Relaxed structures from a DFT study of interstitial H near the interface of amorphous Al2O3 on amorphous InGaZn4O7

They can include metastable forms and reference structures, such as a clean host or a free molecule. Learned potentials proposed many of the starting structures, and made any amorphous part.

A periodic cell (Al52Ga11HIn11O155Zn44, charge -1), relaxed in HSE06:
274
Lattice="11 0 0 0 11 0 0 0 25.5228" pbc="T T T"
Al 3.623 1.355 -0.002
Zn 3.559 4.398 0.045
Zn 0.562 1.346 0.191
O 5.518 3.905 0.164
O 8.563 7.757 0.156
Al 10.688 4.595 0.334
Zn 5.079 8.636 0.346
Zn 2.232 6.984 0.364
Ga 6.647 0.496 0.486
Zn 10.514 7.918 0.469
O 7.007 9.73 0.546
In 7.563 5.821 0.666
O 3.192 8.844 0.756
Zn 8.621 2.288 1.418
O 2.979 5.618 1.426
O 5.983 7.209 1.391
O 3.946 1.883 1.656
O 10.435 1.562 1.819
O 6.857 1.362 2.087
O 7.773 3.959 2.068
O 10.861 4.489 2.117
O 0.845 7.618 2.124
In 7.736 8.445 2.084
In 5.716 3.205 2.252
Zn 4.447 6.537 2.373
O 8.577 6.562 2.523
Zn 1.343 5.725 2.583
Zn 2.363 8.925 2.606
Zn 10.753 10.888 2.787
O 9.529 9.373 2.887
O 1.688 10.714 2.906
Ga 3.039 0.98 3.01
Zn 0.329 2.8 3.15
O 4.878 4.896 3.299
In 8.933 4.833 3.639
Zn 10.497 7.758 3.619
O 3.767 7.92 3.616
O 6.927 9.581 3.587
O 4.382 0.028 3.798
Zn 6.278 0.645 3.825
O 2.178 2.467 3.78
O 5.519 2.556 4.336
O 1.964 5.476 4.443
Zn 5.271 8.938 4.424
Ga 8.612 10.026 4.522
In 3.443 3.876 4.62
O 10.25 0.165 4.747
O 10.206 3.383 4.69
Zn 5.744 5.739 4.839
O 0.89 8.387 4.938
O 9.971 6.268 4.984
Zn 2.581 7.343 5.095
O 7.645 0.422 5.304
O 7.57 5.043 5.284
Zn 0.877 10.307 5.408
O 6.328 7.393 5.556
O 8.956 8.592 5.605
Zn 4.229 0.482 5.681
In 0.39 4.849 5.734
Zn 9.421 1.585 5.862
Ga 8.105 6.894 5.893
O 4.638 4.645 6.083
O 2.395 0.238 6.2
In 6.43 3.231 6.16
O 5.041 9.759 6.157
O 1.818 3.626 6.685
In 10.657 7.946 6.694
O 3.242 7.748 6.858
Zn 6.605 10.81 6.861
O 5.345 1.467 6.978
Zn 1.554 1.705 7.017
O 8.166 2.431 7.085
Zn 5.362 8.181 7.252
O 0.573 6.18 7.422
O 0.678 9.557 7.444
Zn 2.757 9.591 7.441
O 10.725 1.509 7.514
O 8.758 7.048 7.699
Zn 4.697 5.088 7.989
O 6.279 4.035 8.18
Zn 2.362 6.779 8.246
O 6.694 9.573 8.342
Zn 4.213 1.196 8.544
Zn 9.732 2.879 8.453
Ga 1.967 3.854 8.55
O 5.591 6.749 8.524
Zn 6.996 2.32 8.738
Zn 7.329 5.716 8.731
Zn 0.012 10.921 8.669
O 2.556 2.141 8.908
O 3.79 10.313 8.923
Zn 10.298 5.782 8.972
O 8.82 4.537 9.144
O 3.137 5.117 9.141
O 0.403 4.042 9.444
In 8.225 8.646 9.386
O 9.477 10.26 9.677
O 5.688 1.326 9.844
O 2.292 7.769 9.831
O 8.66 2.099 9.983
Zn 5.621 10.178 10.009
O 1.155 0.017 10.285
O 10.454 7.12 10.336
O 7.552 6.981 10.419
Zn 5.536 7.22 10.409
In 2.802 9.618 10.702
Ga 8.427 3.777 10.841
Ga 8.315 0.474 10.906
In 2.213 1.694 11.017
Ga 1.104 7.255 11.106
O 7.294 9.914 11.089
O 4.714 8.793 11.206
Zn 3.511 5.003 11.278
Zn 10.684 9.956 11.326
Ga 5.605 2.296 11.439
O 6.674 3.85 11.355
Zn 0.417 4.387 11.43
O 3.855 3.089 11.52
O 3.524 0.281 11.841
H 7.165 1.33 11.764
O 9.573 4.862 11.775
Zn 9.005 6.893 11.803
O 4.948 6.108 11.951
O 1.17 8.855 12.012
O 0.686 2.602 12.141
O 1.738 5.745 12.052
O 9.621 0.337 12.207
O 9.414 8.62 12.658
Zn 6.451 5.239 12.766
Ga 10.167 1.831 13.049
Zn 4.737 7.836 12.966
Zn 7.748 9.542 12.986
O 5.545 1.64 13.331
O 8.604 2.816 13.251
Al 4.03 0.541 13.484
O 8.002 6.163 13.609
Zn 9.294 4.742 13.744
Zn 0.043 8.647 13.691
O 3.046 7.547 13.894
Zn 4.281 3.212 14.052
Al 2.018 6.089 14.065
O 6.367 8.319 14.075
Ga 7.099 2.381 14.211
Zn 1.476 2.806 14.169
O 2.789 4.466 14.246
O 3.03 1.669 14.258
O 0.372 6.851 14.286
O 6.208 4.062 14.361
O 4.228 9.996 14.364
O 0.075 1.367 14.506
O 10.862 4.09 14.482
O 7.245 10.627 14.595
O 1.278 9.746 14.809
Al 7.595 7.293 14.947
Al 2.847 8.939 14.947
Al 5.804 9.759 15.231
Al 0.377 0.072 15.573
O 7.77 1.85 15.867
O 8.989 7.893 15.851
Al 8.125 0.148 16.011
Al 5.92 4.789 16.046
O 4.374 5.686 16.042
Al 0.253 6.752 16.046
O 9.739 10.455 15.989
O 1.869 5.987 16.063
O 4.605 3.223 16.155
Al 10.888 3.942 16.196
Al 3.026 4.418 16.166
O 6.817 6.391 16.218
O 1.567 3.275 16.32
O 5.356 0.182 16.555
O 3.164 8.426 16.59
O 10.157 5.54 16.709
O 6.272 8.885 16.692
O 7.429 4.19 16.966
Al 9.744 8.98 16.965
O 0.925 0.568 17.087
Al 4.877 1.788 17.135
O 0.352 8.237 17.052
O 9.89 3 17.235
Al 3.482 6.486 17.404
Al 8.006 2.59 17.522
Al 1.656 2.013 17.557
Al 8.583 5.386 17.573
O 7.738 10.907 17.746
Al 6.408 7.447 17.774
Al 1.927 8.668 17.834
O 3.318 1.535 17.968
O 3.118 4.715 17.97
Al 6.066 10.22 17.965
O 6.201 2.361 18.229
O 5.003 6.585 18.445
O 7.76 6.593 18.58
O 2.406 7.204 18.63
O 9.527 9.42 18.68
O 2.22 10.038 18.859
O 8.852 1.862 19.011
O 1.114 2.942 18.956
Al 10.22 3.084 19.094
O 9.137 4.556 19.135
O 6.005 8.817 19.087
Al 8.947 0.108 19.217
O 5.096 0.127 19.319
Al 3.337 0.337 19.266
Al 2.523 4.189 19.512
Al 5.739 3.105 19.733
O 3.95 3.099 20.134
O 6.436 4.699 20.071
O 1.134 5.299 20.073
Al 5.18 5.941 20.07
Al 10.021 8.495 20.074
Al 8.159 5.631 20.164
O 0.743 8.41 20.182
O 10.689 0.248 20.281
Al 2.029 6.962 20.336
Al 1.187 10.147 20.44
O 9.334 6.992 20.467
O 3.568 5.574 20.643
Al 5.058 8.638 20.565
O 7.779 10.825 20.558
Al 6.12 0.338 20.838
O 2.462 0.411 20.81
O 10.522 3.032 20.939
O 3.332 8.325 20.977
O 5.919 2.058 21.15
O 5.859 7.151 21.192
Al 0.558 4.367 21.42
O 9.522 9.184 21.645
O 5.315 9.989 21.649
Al 10.75 1.433 21.665
Al 4.281 2.619 21.86
O 2.174 3.778 22.041
O 8.364 5.556 22.031
O 1.841 6.64 22.138
Al 9.03 7.301 22.188
Al 8.423 10.495 22.224
O 0.952 10.08 22.385
O 9.243 1.137 22.528
Al 3.278 5.332 22.506
Al 2.35 0.324 22.6
Al 2.99 8.061 22.742
O 3.967 1.145 22.786
O 4.715 4.075 22.822
O 1.07 1.632 22.923
O 6.852 0.317 22.998
O 10.778 4.818 22.961
O 7.635 7.938 23.002
Al 5.98 7.213 23.077
O 4.218 6.815 23.163
Al 8.949 4.594 23.346
O 10.44 7.491 23.265
O 7.554 3.382 23.401
Al 10.622 9.302 23.38
Al 5.079 10.558 23.372
Al 7.903 1.662 23.545
O 3.273 9.834 23.469
Al 0.822 6.362 23.653
Al 1.64 3.279 23.762
O 8.975 9.947 23.889
Al 6.042 4.223 24.001
O 2.272 5.099 24.086
O 5.755 8.864 24.071
O 6.547 5.879 24.206
O 1.941 7.869 24.207
Al 7.706 8.89 24.541
O 3.021 2.754 24.74
Al 2.119 9.57 24.981
O 5.051 0.407 25.069
O 0.399 3.175 25.097
O 9.075 4.744 25.124
O 0.301 9.527 25.09
O 8.019 1.477 25.266
O 2.175 0.335 25.412
O 0.343 6.165 25.424

A periodic cell (Al52Ga11HIn11O155Zn44, charge -1), relaxed in HSE06:
274
Lattice="11 0 0 0 11 0 0 0 25.5228" pbc="T T T"
Al 3.617 1.355 0.022
Zn 3.571 4.405 0.029
Zn 0.556 1.343 0.192
O 5.52 3.897 0.157
O 8.564 7.773 0.157
Al 10.689 4.598 0.323
Zn 5.086 8.64 0.349
Zn 2.24 6.985 0.352
Zn 10.52 7.923 0.419
Ga 6.646 0.507 0.485
O 7.006 9.74 0.554
In 7.572 5.834 0.652
O 3.199 8.848 0.757
Zn 8.624 2.292 1.417
O 2.995 5.625 1.417
O 6.004 7.212 1.401
O 3.965 1.865 1.68
O 10.436 1.557 1.829
O 6.869 1.363 2.093
O 7.777 3.977 2.055
O 10.872 4.49 2.105
O 0.863 7.615 2.091
In 7.748 8.46 2.091
In 5.723 3.203 2.255
Zn 4.461 6.534 2.372
O 8.631 6.585 2.529
Zn 1.361 5.718 2.568
Zn 2.367 8.916 2.606
Zn 10.75 10.899 2.818
O 9.536 9.373 2.927
Ga 3.055 0.968 3.036
O 1.693 10.699 2.984
Zn 0.339 2.804 3.146
O 4.874 4.884 3.297
In 8.942 4.835 3.63
Zn 10.496 7.722 3.555
O 3.79 7.921 3.616
O 6.947 9.582 3.614
O 4.401 0.028 3.839
Zn 6.302 0.65 3.846
O 2.185 2.463 3.777
O 5.552 2.553 4.35
O 1.963 5.472 4.437
Zn 5.286 8.942 4.442
In 3.438 3.868 4.63
Ga 8.627 10.011 4.569
O 10.213 3.398 4.676
O 10.264 0.158 4.787
Zn 5.752 5.724 4.831
O 0.909 8.374 4.879
O 9.972 6.289 5
Zn 2.601 7.33 5.082
O 7.661 0.418 5.344
O 7.58 5.032 5.272
Zn 0.94 10.297 5.348
O 6.334 7.375 5.563
Zn 4.253 0.477 5.724
In 0.394 4.829 5.733
O 8.929 8.606 5.712
Zn 9.419 1.549 5.932
Ga 8.109 6.866 5.903
O 4.64 4.646 6.076
O 2.41 0.233 6.219
In 6.445 3.222 6.177
O 5.081 9.749 6.193
In 10.707 7.909 6.619
O 1.82 3.593 6.671
O 3.248 7.741 6.85
Zn 6.627 10.812 6.913
O 5.367 1.462 7.018
Zn 1.533 1.674 7.057
O 8.186 2.462 7.126
Zn 5.354 8.159 7.257
O 0.568 6.154 7.416
O 0.713 9.505 7.418
Zn 2.784 9.591 7.462
O 10.705 1.477 7.588
O 8.766 6.949 7.709
Zn 4.687 5.127 7.967
O 6.255 4.051 8.171
Zn 2.333 6.788 8.235
O 6.765 9.614 8.424
Ga 1.976 3.842 8.536
O 5.608 6.758 8.543
Zn 4.235 1.194 8.591
Zn 9.709 2.865 8.55
Zn 0.048 10.838 8.652
Zn 6.995 2.389 8.806
O 2.554 2.125 8.904
Zn 7.303 5.625 8.874
O 3.849 10.305 8.931
Zn 10.254 5.721 8.979
O 3.12 5.134 9.108
In 8.346 8.524 9.183
O 8.791 4.474 9.335
O 0.394 4.019 9.408
O 9.521 10.144 9.681
O 2.331 7.776 9.833
O 5.691 1.403 9.928
O 8.55 2.05 10.05
Zn 5.709 10.242 10.083
O 10.442 7.166 10.245
O 1.191 10.958 10.245
O 7.546 7.085 10.423
Zn 5.535 7.279 10.408
In 2.86 9.619 10.713
Ga 8.575 0.386 10.805
In 2.123 1.693 11.014
Ga 8.433 3.675 11.127
Ga 1.081 7.276 11.055
O 4.771 8.848 11.246
O 6.595 3.932 11.29
Zn 3.471 5.103 11.258
O 7.219 10.329 11.318
Ga 5.416 2.49 11.385
Zn 0.417 4.368 11.402
Zn 10.814 10.019 11.446
O 3.711 3.184 11.481
O 9.62 4.963 11.819
Zn 8.997 6.954 11.757
O 3.468 0.315 11.851
O 4.95 6.151 11.943
O 1.709 5.782 12.027
O 9.789 0.462 12.141
O 1.205 8.813 12.054
O 0.742 2.667 12.175
O 9.425 8.654 12.663
O 8.426 2.717 12.839
Zn 6.479 5.298 12.766
Zn 4.764 7.852 12.997
Zn 7.777 9.611 13.032
O 5.667 1.619 13.079
Al 4.164 0.529 13.43
Ga 10.09 1.852 13.368
O 8.025 6.206 13.615
Zn 0.037 8.546 13.708
Zn 9.664 5.176 13.779
O 3.031 7.506 13.879
Al 1.995 6.069 14.036
Ga 7.114 2.438 14.097
Zn 1.635 2.652 14.083
Zn 4.337 3.287 14.105
O 6.37 8.297 14.127
O 0.523 1.058 14.222
O 2.721 4.43 14.227
O 0.2 6.611 14.204
O 3.307 1.675 14.349
O 6.166 4.099 14.33
O 4.262 9.958 14.341
O 10.478 3.596 14.422
H 9.145 1.236 14.623
O 7.223 10.622 14.603
O 1.269 9.512 14.909
Al 7.607 7.287 14.976
Al 2.905 8.875 14.961
Al 5.837 9.756 15.28
Al 0.433 10.96 15.523
Al 8.277 0.352 15.798
O 7.374 1.914 15.849
O 9.118 7.753 15.84
O 9.776 10.373 15.936
O 4.345 5.708 16.015
O 1.788 6.016 15.973
Al 0.119 6.696 16.038
Al 10.725 3.712 16.131
Al 2.936 4.461 16.142
Al 5.883 4.761 16.078
O 4.58 3.276 16.192
O 6.86 6.347 16.248
O 1.476 3.26 16.251
O 5.281 0.096 16.586
O 10.076 5.356 16.57
O 3.215 8.371 16.613
O 6.466 8.893 16.709
O 0.897 0.561 17.03
Al 9.733 8.957 16.96
Al 4.851 1.764 17.065
O 7.336 4.138 17.064
O 0.314 8.143 17.112
O 9.765 2.786 17.22
Al 3.525 6.514 17.408
Al 1.63 2.001 17.511
Al 8.512 5.351 17.527
O 7.8 0.127 17.648
Al 7.842 2.464 17.562
Al 6.446 7.465 17.805
Al 1.912 8.625 17.819
O 3.291 1.533 17.929
O 3.053 4.752 17.925
Al 6.157 10.266 17.953
O 6.097 2.302 18.26
O 5.034 6.582 18.443
O 7.789 6.595 18.579
O 2.431 7.195 18.639
O 9.449 9.438 18.658
O 2.199 10.03 18.807
O 1.063 2.952 18.89
Al 10.156 3.065 19.086
O 9.191 4.592 19.085
O 6.034 8.838 19.072
Al 8.928 0.167 19.204
Al 3.335 0.317 19.213
O 8.735 1.936 19.159
O 5.086 0.096 19.325
Al 2.481 4.184 19.454
Al 5.695 3.118 19.735
Al 9.998 8.518 20.046
O 3.902 3.132 20.109
O 6.44 4.699 20.067
O 1.149 5.293 20.081
Al 8.198 5.628 20.139
Al 5.196 5.953 20.083
O 0.726 8.419 20.147
O 10.672 0.261 20.238
Al 2.043 6.962 20.336
Al 1.177 10.151 20.393
O 9.342 7.006 20.462
Al 5.06 8.671 20.548
O 7.745 10.822 20.536
O 3.581 5.605 20.651
O 2.455 0.411 20.764
Al 6.091 0.362 20.835
O 10.538 3.03 20.931
O 3.329 8.35 20.97
O 5.856 2.075 21.153
O 5.86 7.183 21.188
Al 0.575 4.353 21.419
Al 10.742 1.428 21.648
O 9.511 9.199 21.631
O 5.308 10.002 21.659
Al 4.209 2.648 21.848
O 8.379 5.555 22.013
O 2.195 3.76 22.053
O 1.842 6.654 22.135
Al 9.03 7.307 22.176
Al 8.399 10.502 22.203
O 0.939 10.091 22.342
O 9.235 1.136 22.509
Al 3.287 5.348 22.504
Al 2.34 0.323 22.558
Al 2.989 8.078 22.735
O 3.934 1.161 22.776
O 4.707 4.087 22.822
O 1.062 1.626 22.914
O 6.841 0.337 22.992
O 10.791 4.818 22.955
O 7.639 7.935 23.005
Al 5.978 7.228 23.071
O 4.217 6.835 23.164
Al 8.958 4.596 23.332
O 10.44 7.503 23.257
Al 10.612 9.32 23.349
O 7.561 3.388 23.394
Al 5.068 10.581 23.37
Al 7.905 1.667 23.539
O 3.256 9.852 23.469
Al 0.824 6.37 23.642
Al 1.639 3.273 23.767
O 8.962 9.958 23.873
Al 6.044 4.224 23.991
O 2.276 5.104 24.082
O 5.758 8.878 24.073
O 6.54 5.884 24.202
O 1.941 7.879 24.205
Al 7.702 8.901 24.536
O 3.003 2.75 24.767
Al 2.118 9.58 24.984
O 5.048 0.422 25.067
O 0.384 3.169 25.089
O 9.078 4.758 25.111
O 0.297 9.547 25.06
O 8.021 1.483 25.263
O 0.344 6.167 25.41
O 2.174 0.329 25.477
